Relaxed structures from a DFT study of the ligand transfer F* + SiCl4 → Cl* + SiFCl3, which hands Cl to the added Zr atom (originally bonded to 6 F) on β-ZrF4(100) with one added ZrF4 unit

They can include metastable forms and reference structures, such as a clean host or a free molecule. Learned potentials proposed many of the starting structures, and made any amorphous part.

A slab (Cl4F132SiZr33), relaxed in r2SCAN+rVV10 with the first 54 atoms held:
170
Lattice="12.5928 0 0 3.1541 12.1914 0 0 0 32.5" pbc="T T F"
F 8.293 0.229 6.013
F 3.203 1.425 6
F 3.574 6.325 6.014
F 11.076 7.521 6
F 10.513 4.226 6.604
F 6.764 6.041 6.618
F 5.794 10.322 6.604
F 14.638 12.137 6.617
F 1.495 4.386 6.896
F 9.369 10.482 6.896
F 5.878 0.895 7.079
F 13.751 6.991 7.079
F 4.005 3.724 7.285
F 11.879 9.819 7.285
Zr 4.113 1.719 7.613
Zr 2.83 5.574 7.57
Zr 11.987 7.815 7.613
Zr 10.704 11.67 7.57
F 10.845 2.102 8.087
F 6.126 8.197 8.088
F 8.74 5.354 8.188
F 4.021 11.45 8.188
F 11.486 5.972 8.32
F 6.767 12.068 8.32
F 4.787 5.819 8.4
F 12.66 11.915 8.4
Zr 11.532 0.152 8.48
Zr 10.416 4.125 8.471
Zr 6.812 6.248 8.48
Zr 5.697 10.221 8.471
F 7.436 0.999 9.049
F 2.662 2.151 9
F 2.717 7.094 9.049
F 10.536 8.247 9.001
F 0.376 1.393 9.327
F 5.309 2.244 9.284
F 8.855 3.015 9.265
F 12.305 3.808 9.312
F 6.688 4.335 9.289
F 8.249 7.488 9.327
F 13.182 8.34 9.285
F 4.135 9.111 9.265
F 7.586 9.904 9.312
F 14.561 10.431 9.289
F 2.225 4.56 9.396
F 10.1 10.656 9.396
F 10.72 0.757 10.428
Zr 7.088 2.545 10.386
Zr 1.327 2.974 10.4
F 10.132 5.055 10.414
F 6.001 6.853 10.428
Zr 2.369 8.641 10.386
Zr 9.201 9.069 10.4
F 5.413 11.15 10.414
F 14.056 7.055 11.427
F 11.028 9.432 11.401
F 6.191 0.981 11.456
F 1.844 1.196 11.456
F 8.64 1.623 11.485
F 3.097 3.366 11.494
F 8.039 4.026 11.465
F 9.71 7.302 11.457
F 3.923 7.737 11.509
F 3.323 10.138 11.475
F 8.673 10.731 11.543
F 12.289 2.456 11.565
F 5.62 3.5 11.553
F 13.411 4.637 11.557
F 7.547 8.557 11.551
F 13.52 9.577 11.576
F 12.232 0.099 12.346
Zr 9.381 5.383 12.332
F 7.489 6.169 12.3
Zr 10.609 1.466 12.365
F 10.302 3.482 12.368
Zr 5.89 7.559 12.369
F 5.584 9.597 12.421
Zr 4.673 11.488 12.35
F 5.089 5.703 12.822
F 11.388 5.682 12.779
F 6.68 11.814 12.765
F 13.01 11.779 12.779
F 10.6 11.347 12.959
Zr 12.143 9.925 13.115
F 4.631 1.796 13.191
Zr 4.304 3.808 13.177
F 2.685 5.184 13.219
Zr 13.394 5.994 13.173
F 12.438 7.892 13.191
Zr 8.697 12.094 13.173
F 2.218 7.46 13.824
F 10.41 9.036 13.823
F 9.35 6.718 13.949
F 1.499 0.61 13.993
F 9.286 1.796 13.969
F 2.621 2.798 13.978
F 6.269 3.62 14.05
F 13.052 4.023 14.034
F 8.654 4.326 14.009
F 7.141 7.889 14.026
F 4.639 7.954 14.046
F 8.352 10.219 14.04
F 6.912 1.209 14.084
F 11.798 1.838 14.087
F 3.866 10.407 14.067
F 13.966 9.764 14.158
Zr 0.976 2.31 15.132
F 4.189 4.435 15.132
F 12.888 6.257 15.115
Zr 8.89 8.4 15.089
Zr 3.046 8.799 15.107
F 11.841 10.862 15.065
F 4.88 0.236 15.155
Zr 7.856 2.755 15.156
F 10.762 7.649 15.79
F 9.64 3.159 16.112
F 3.524 6.907 16.06
F 7.262 9.188 16.136
F 0.214 0.686 16.244
F 2.657 1.433 16.226
F 1.919 3.821 16.231
F 14.043 8.2 16.237
F 8.29 0.938 16.263
F 6.126 2.303 16.32
F 9.708 9.951 16.258
F 7.501 4.383 16.432
F 15.03 10.433 16.416
F 12.173 3.071 16.494
F 8.355 6.952 16.466
F 4.61 9.159 16.483
Zr 11.185 11.187 17.002
Zr 4.543 1.196 17.057
Zr 3.354 5.113 17.05
F 5.431 5.485 17.135
Zr 12.374 7.238 17.132
F 12.156 9.411 17.069
F 6.85 11.485 17.237
F 11.475 5.407 17.273
F 14.077 5.931 17.378
F 9.443 12.187 17.445
F 4.055 3.174 17.472
F 13.067 11.755 17.697
Zr 6.102 9.695 17.857
Zr 15.161 11.814 17.895
Zr 10.712 3.503 17.977
Zr 7.313 5.81 17.979
F 6.231 7.619 17.996
F 4.506 11.214 18.012
F 9.193 4.952 18.241
F 10.581 7.711 18.218
F 11.728 1.521 18.45
F 8.041 9.544 18.542
F 9.293 2.371 18.581
F 10.625 10.325 18.819
F 4.422 1.086 18.934
F 3.519 5.373 18.904
F 13.024 7.693 18.852
F 6.704 4.77 19.413
F 8.278 7.107 19.392
F 14.96 10.951 19.549
F 11.605 3.967 19.573
F 5.614 9.558 19.669
Zr 9.594 8.693 19.778
Cl 7.246 0.781 20.532
F 10.586 7.644 20.984
F 8.881 9.838 21.106
Cl 12.269 10.397 21.475
Cl 10.334 1.262 21.602
Si 8.66 0.153 21.839
Cl 7.961 0.343 23.718

A slab (Cl4F132SiZr33), relaxed in r2SCAN+rVV10 with the first 54 atoms held:
170
Lattice="12.5928 0 0 3.1541 12.1914 0 0 0 32.5" pbc="T T F"
F 8.293 0.229 6.013
F 3.203 1.425 6
F 3.574 6.325 6.014
F 11.076 7.521 6
F 10.513 4.226 6.604
F 6.764 6.041 6.618
F 5.794 10.322 6.604
F 14.638 12.137 6.617
F 1.495 4.386 6.896
F 9.369 10.482 6.896
F 5.878 0.895 7.079
F 13.751 6.991 7.079
F 4.005 3.724 7.285
F 11.879 9.819 7.285
Zr 4.113 1.719 7.613
Zr 2.83 5.574 7.57
Zr 11.987 7.815 7.613
Zr 10.704 11.67 7.57
F 10.845 2.102 8.087
F 6.126 8.197 8.088
F 8.74 5.354 8.188
F 4.021 11.45 8.188
F 11.486 5.972 8.32
F 6.767 12.068 8.32
F 4.787 5.819 8.4
F 12.66 11.915 8.4
Zr 11.532 0.152 8.48
Zr 10.416 4.125 8.471
Zr 6.812 6.248 8.48
Zr 5.697 10.221 8.471
F 7.436 0.999 9.049
F 2.662 2.151 9
F 2.717 7.094 9.049
F 10.536 8.247 9.001
F 0.376 1.393 9.327
F 5.309 2.244 9.284
F 8.855 3.015 9.265
F 12.305 3.808 9.312
F 6.688 4.335 9.289
F 8.249 7.488 9.327
F 13.182 8.34 9.285
F 4.135 9.111 9.265
F 7.586 9.904 9.312
F 14.561 10.431 9.289
F 2.225 4.56 9.396
F 10.1 10.656 9.396
F 10.72 0.757 10.428
Zr 7.088 2.545 10.386
Zr 1.327 2.974 10.4
F 10.132 5.055 10.414
F 6.001 6.853 10.428
Zr 2.369 8.641 10.386
Zr 9.201 9.069 10.4
F 5.413 11.15 10.414
F 14.053 7.056 11.427
F 11.031 9.437 11.397
F 6.188 0.98 11.453
F 1.844 1.195 11.456
F 8.64 1.623 11.487
F 3.098 3.366 11.492
F 8.039 4.025 11.467
F 9.711 7.303 11.458
F 3.923 7.736 11.509
F 7.547 8.557 11.549
F 3.324 10.137 11.475
F 8.677 10.729 11.547
F 12.289 2.456 11.566
F 5.621 3.499 11.555
F 13.41 4.637 11.556
F 13.52 9.577 11.576
F 12.231 0.096 12.344
Zr 9.381 5.383 12.332
F 7.49 6.168 12.299
Zr 10.609 1.465 12.366
F 10.302 3.482 12.367
Zr 5.889 7.559 12.368
F 5.584 9.597 12.42
Zr 4.673 11.488 12.35
F 5.089 5.703 12.82
F 11.389 5.683 12.776
F 6.681 11.813 12.767
F 13.008 11.78 12.784
F 10.601 11.351 12.969
Zr 12.142 9.924 13.115
F 4.628 1.796 13.196
Zr 4.302 3.81 13.177
F 2.685 5.186 13.213
Zr 13.393 5.993 13.171
F 12.436 7.893 13.195
Zr 8.698 12.097 13.173
F 2.217 7.461 13.823
F 10.395 9.036 13.801
F 1.499 0.611 13.991
F 9.291 1.797 13.974
F 2.616 2.803 13.972
F 13.051 4.021 14.032
F 8.66 4.321 14.013
F 9.351 6.712 13.952
F 7.146 7.889 14.02
F 4.639 7.952 14.047
F 8.349 10.225 14.046
F 6.915 1.227 14.064
F 11.799 1.833 14.086
F 6.264 3.629 14.055
F 3.869 10.406 14.068
F 13.971 9.766 14.152
Zr 0.977 2.31 15.132
F 4.181 4.44 15.131
F 12.889 6.251 15.111
Zr 8.89 8.403 15.082
Zr 3.043 8.799 15.108
F 11.839 10.831 15.076
F 4.91 0.239 15.164
Zr 7.853 2.754 15.153
F 10.776 7.672 15.77
F 9.622 3.126 16.145
F 3.516 6.913 16.064
F 7.256 9.183 16.124
F 8.272 0.917 16.249
F 2.671 1.438 16.211
F 1.916 3.815 16.238
F 14.026 8.206 16.229
F 0.23 0.685 16.25
F 6.133 2.303 16.327
F 9.704 9.951 16.271
F 7.502 4.392 16.423
F 15.033 10.43 16.417
F 12.162 3.067 16.484
F 8.366 6.955 16.462
F 4.61 9.16 16.483
Zr 3.352 5.114 17.05
Zr 11.181 11.181 17.011
Zr 4.546 1.197 17.064
F 5.431 5.494 17.129
Zr 12.366 7.232 17.128
F 12.154 9.414 17.113
F 11.451 5.409 17.235
F 6.836 11.488 17.208
F 14.073 5.927 17.368
F 4.062 3.177 17.475
F 9.448 12.189 17.482
F 13.071 11.769 17.668
Zr 6.107 9.698 17.85
Zr 15.161 11.814 17.896
Zr 10.72 3.508 17.986
Zr 7.315 5.814 17.97
F 6.242 7.623 17.992
F 4.5 11.203 18.031
F 9.194 4.952 18.236
F 10.559 7.716 18.192
F 11.726 1.519 18.447
F 8.059 9.571 18.502
F 9.321 2.39 18.666
F 4.383 1.071 18.934
F 3.521 5.381 18.901
F 13.004 7.65 18.857
F 10.648 10.365 18.883
F 6.702 4.775 19.403
F 8.288 7.114 19.385
F 11.725 3.991 19.505
F 14.92 10.967 19.552
F 5.647 9.559 19.668
Zr 9.587 8.705 19.762
F 10.75 7.819 20.946
F 8.791 9.773 21.102
Cl 9.147 4.784 21.573
Cl 12.275 5.317 22.542
Si 10.361 5.188 23.153
Cl 9.771 6.925 24.003
Cl 10.177 3.686 24.496

A slab (Cl4F132SiZr33), relaxed in r2SCAN+rVV10 with the first 54 atoms held:
170
Lattice="12.5928 0 0 3.1541 12.1914 0 0 0 32.5" pbc="T T F"
F 8.293 0.229 6.013
F 3.203 1.425 6
F 3.574 6.325 6.014
F 11.076 7.521 6
F 10.513 4.226 6.604
F 6.764 6.041 6.618
F 5.794 10.322 6.604
F 14.638 12.137 6.617
F 1.495 4.386 6.896
F 9.369 10.482 6.896
F 5.878 0.895 7.079
F 13.751 6.991 7.079
F 4.005 3.724 7.285
F 11.879 9.819 7.285
Zr 4.113 1.719 7.613
Zr 2.83 5.574 7.57
Zr 11.987 7.815 7.613
Zr 10.704 11.67 7.57
F 10.845 2.102 8.087
F 6.126 8.197 8.088
F 8.74 5.354 8.188
F 4.021 11.45 8.188
F 11.486 5.972 8.32
F 6.767 12.068 8.32
F 4.787 5.819 8.4
F 12.66 11.915 8.4
Zr 11.532 0.152 8.48
Zr 10.416 4.125 8.471
Zr 6.812 6.248 8.48
Zr 5.697 10.221 8.471
F 7.436 0.999 9.049
F 2.662 2.151 9
F 2.717 7.094 9.049
F 10.536 8.247 9.001
F 0.376 1.393 9.327
F 5.309 2.244 9.284
F 8.855 3.015 9.265
F 12.305 3.808 9.312
F 6.688 4.335 9.289
F 8.249 7.488 9.327
F 13.182 8.34 9.285
F 4.135 9.111 9.265
F 7.586 9.904 9.312
F 14.561 10.431 9.289
F 2.225 4.56 9.396
F 10.1 10.656 9.396
F 10.72 0.757 10.428
Zr 7.088 2.545 10.386
Zr 1.327 2.974 10.4
F 10.132 5.055 10.414
F 6.001 6.853 10.428
Zr 2.369 8.641 10.386
Zr 9.201 9.069 10.4
F 5.413 11.15 10.414
F 14.061 7.055 11.43
F 9.708 7.298 11.449
F 11.019 9.424 11.413
F 6.193 0.981 11.46
F 1.843 1.195 11.456
F 8.64 1.628 11.484
F 3.095 3.362 11.495
F 5.616 3.499 11.546
F 8.034 4.034 11.465
F 3.926 7.74 11.508
F 3.321 10.141 11.474
F 8.666 10.731 11.542
F 12.29 2.457 11.564
F 13.41 4.638 11.557
F 7.551 8.554 11.557
F 13.518 9.578 11.573
F 12.231 0.1 12.349
Zr 9.381 5.385 12.332
F 7.486 6.173 12.322
Zr 4.672 11.489 12.349
Zr 10.61 1.468 12.363
F 10.3 3.483 12.363
Zr 5.892 7.56 12.372
F 5.584 9.597 12.418
F 5.086 5.702 12.813
F 11.389 5.681 12.777
F 6.677 11.81 12.771
F 13.008 11.781 12.768
F 10.595 11.337 12.954
Zr 12.148 9.929 13.119
F 4.633 1.793 13.194
Zr 4.305 3.807 13.174
F 2.683 5.181 13.214
Zr 13.393 5.994 13.176
F 12.445 7.894 13.185
Zr 8.695 12.089 13.176
F 2.218 7.452 13.835
F 9.36 6.736 13.935
F 10.44 9.035 13.869
F 1.497 0.614 13.993
F 9.287 1.794 13.965
F 2.627 2.795 13.986
F 6.275 3.615 14.033
F 13.057 4.027 14.037
F 8.665 4.331 14.013
F 4.635 7.949 14.04
F 7.13 7.912 14.05
F 8.357 10.207 14.046
F 6.911 1.193 14.09
F 11.798 1.85 14.081
F 3.869 10.41 14.062
F 13.975 9.765 14.159
F 11.857 10.887 15.049
Zr 0.975 2.312 15.133
F 4.192 4.451 15.121
F 12.863 6.265 15.115
Zr 8.892 8.395 15.101
Zr 3.052 8.801 15.106
F 4.862 0.221 15.158
Zr 7.857 2.75 15.15
F 10.724 7.627 15.853
F 9.637 3.149 16.125
F 3.539 6.932 16.081
F 0.185 0.692 16.226
F 2.644 1.417 16.242
F 1.923 3.822 16.225
F 14.05 8.191 16.229
F 7.332 9.19 16.242
F 8.288 0.955 16.27
F 6.107 2.297 16.29
F 9.719 9.958 16.261
F 7.483 4.359 16.419
F 8.328 6.9 16.41
F 4.659 9.191 16.44
F 15.059 10.411 16.438
F 12.175 3.092 16.493
Zr 3.354 5.118 17.043
F 12.175 9.412 17.026
Zr 11.193 11.193 16.993
Zr 4.543 1.194 17.059
F 5.422 5.49 17.119
Zr 12.385 7.254 17.146
F 11.467 5.44 17.327
F 6.873 11.476 17.3
F 6.293 0.012 17.443
F 14.074 5.932 17.364
F 4.053 3.18 17.451
F 13.092 11.762 17.66
Zr 6.068 9.689 17.889
Zr 15.169 11.824 17.896
Zr 10.719 3.498 17.988
Zr 7.308 5.797 17.958
F 6.236 7.621 17.977
F 4.524 11.257 17.996
F 9.174 4.897 18.227
F 10.616 7.815 18.302
F 11.771 1.531 18.457
F 9.34 2.327 18.62
F 7.925 9.61 18.824
F 10.672 10.371 18.788
F 4.438 1.136 18.942
F 3.512 5.365 18.899
F 13.068 7.71 18.851
F 8.312 7.078 19.259
F 6.675 4.779 19.403
F 11.617 3.97 19.577
F 5.284 9.411 19.585
F 14.97 10.998 19.57
Zr 9.593 8.713 19.845
F 10.409 7.486 21.011
F 9.683 10.112 21.128
Cl 6.886 11.589 21.32
Cl 7.333 8.281 21.706
Si 6.787 10.056 22.622
Cl 4.896 9.79 23.254
Cl 8.031 10.367 24.169

A slab (ClF131Zr33), relaxed in r2SCAN+rVV10 with the first 54 atoms held:
165
Lattice="12.5928 0 0 3.1541 12.1914 0 0 0 32.5" pbc="T T F"
F 8.293 0.229 6.013
F 3.203 1.425 6
F 3.574 6.325 6.014
F 11.076 7.521 6
F 10.513 4.226 6.604
F 6.764 6.041 6.618
F 5.794 10.322 6.604
F 14.638 12.137 6.618
F 1.495 4.386 6.896
F 9.369 10.482 6.896
F 5.878 0.895 7.079
F 13.751 6.991 7.079
F 4.005 3.724 7.285
F 11.879 9.819 7.285
Zr 4.113 1.719 7.613
Zr 2.83 5.574 7.57
Zr 11.987 7.815 7.613
Zr 10.704 11.67 7.57
F 10.845 2.102 8.087
F 6.126 8.197 8.088
F 8.74 5.354 8.188
F 4.021 11.45 8.188
F 11.486 5.972 8.32
F 6.767 12.068 8.32
F 4.787 5.819 8.4
F 12.66 11.915 8.4
Zr 11.532 0.152 8.48
Zr 10.416 4.125 8.471
Zr 6.812 6.248 8.48
Zr 5.697 10.221 8.471
F 7.436 0.999 9.049
F 2.662 2.151 9
F 2.717 7.094 9.049
F 10.536 8.247 9.001
F 0.376 1.393 9.327
F 5.309 2.244 9.284
F 8.855 3.015 9.265
F 12.305 3.808 9.312
F 6.688 4.335 9.289
F 8.249 7.488 9.327
F 13.182 8.34 9.285
F 4.135 9.111 9.265
F 7.586 9.904 9.312
F 14.561 10.431 9.289
F 2.225 4.56 9.396
F 10.1 10.656 9.396
F 10.72 0.757 10.428
Zr 7.088 2.545 10.386
Zr 1.327 2.974 10.4
F 10.132 5.055 10.414
F 6.001 6.853 10.428
Zr 2.369 8.641 10.386
Zr 9.201 9.069 10.4
F 5.413 11.15 10.414
F 14.054 7.056 11.428
F 11.031 9.438 11.398
F 6.187 0.98 11.453
F 1.844 1.196 11.456
F 8.639 1.622 11.486
F 3.099 3.365 11.492
F 8.039 4.024 11.467
F 9.712 7.304 11.457
F 3.922 7.736 11.509
F 7.547 8.557 11.549
F 3.323 10.138 11.475
F 8.677 10.73 11.545
F 12.289 2.455 11.566
F 5.621 3.497 11.556
F 13.41 4.636 11.556
F 13.52 9.577 11.575
F 12.231 0.097 12.347
Zr 9.381 5.384 12.331
F 7.49 6.168 12.294
Zr 10.609 1.465 12.367
F 10.303 3.482 12.368
Zr 5.889 7.559 12.368
F 5.585 9.597 12.42
Zr 4.673 11.487 12.351
F 5.088 5.703 12.819
F 11.389 5.683 12.775
F 6.681 11.815 12.767
F 13.008 11.78 12.782
F 10.601 11.35 12.972
Zr 12.143 9.924 13.115
F 4.628 1.797 13.2
Zr 4.302 3.81 13.177
F 2.685 5.185 13.213
Zr 13.393 5.993 13.172
F 12.437 7.893 13.195
Zr 8.699 12.096 13.172
F 2.216 7.457 13.827
F 10.399 9.037 13.805
F 9.35 6.715 13.95
F 1.5 0.61 13.993
F 9.292 1.799 13.973
F 2.616 2.803 13.973
F 13.051 4.023 14.036
F 8.657 4.326 14.011
F 7.143 7.883 14.019
F 4.638 7.952 14.047
F 8.347 10.22 14.038
F 6.916 1.232 14.058
F 11.801 1.835 14.088
F 6.264 3.634 14.056
F 13.974 9.765 14.15
F 3.871 10.406 14.069
Zr 0.978 2.309 15.133
F 4.181 4.44 15.132
F 12.882 6.253 15.111
Zr 8.888 8.403 15.082
Zr 3.044 8.798 15.109
F 11.846 10.834 15.074
F 4.917 0.234 15.164
Zr 7.852 2.758 15.152
F 10.77 7.668 15.772
F 9.625 3.14 16.133
F 3.517 6.913 16.066
F 7.249 9.183 16.112
F 8.272 0.921 16.243
F 2.675 1.435 16.211
F 1.92 3.811 16.241
F 14.026 8.206 16.229
F 0.229 0.687 16.253
F 6.133 2.304 16.323
F 9.704 9.96 16.26
F 7.499 4.392 16.429
F 15.036 10.431 16.415
F 12.166 3.067 16.492
F 8.363 6.956 16.464
F 4.611 9.157 16.488
Zr 11.183 11.184 17.007
Zr 4.549 1.197 17.065
Zr 3.353 5.113 17.053
F 5.431 5.498 17.14
Zr 12.362 7.231 17.125
F 12.149 9.413 17.109
F 6.844 11.487 17.212
F 11.454 5.406 17.255
F 14.073 5.927 17.362
F 6.299 0.002 17.484
F 4.065 3.177 17.475
F 13.073 11.771 17.659
Zr 6.113 9.698 17.849
Zr 15.163 11.81 17.898
Zr 10.714 3.495 17.984
Zr 7.32 5.814 17.979
F 6.254 7.623 18.005
F 4.502 11.205 18.031
F 9.189 4.939 18.248
F 10.543 7.728 18.19
F 11.734 1.518 18.46
F 8.076 9.551 18.473
F 9.309 2.36 18.623
F 4.386 1.073 18.935
F 3.51 5.373 18.906
F 12.997 7.649 18.852
F 10.649 10.367 18.879
F 6.702 4.785 19.416
F 8.314 7.106 19.406
F 14.905 10.941 19.54
F 11.628 3.995 19.554
F 5.655 9.569 19.666
Zr 9.595 8.714 19.765
F 10.823 7.872 20.903
Cl 8.566 9.958 21.47
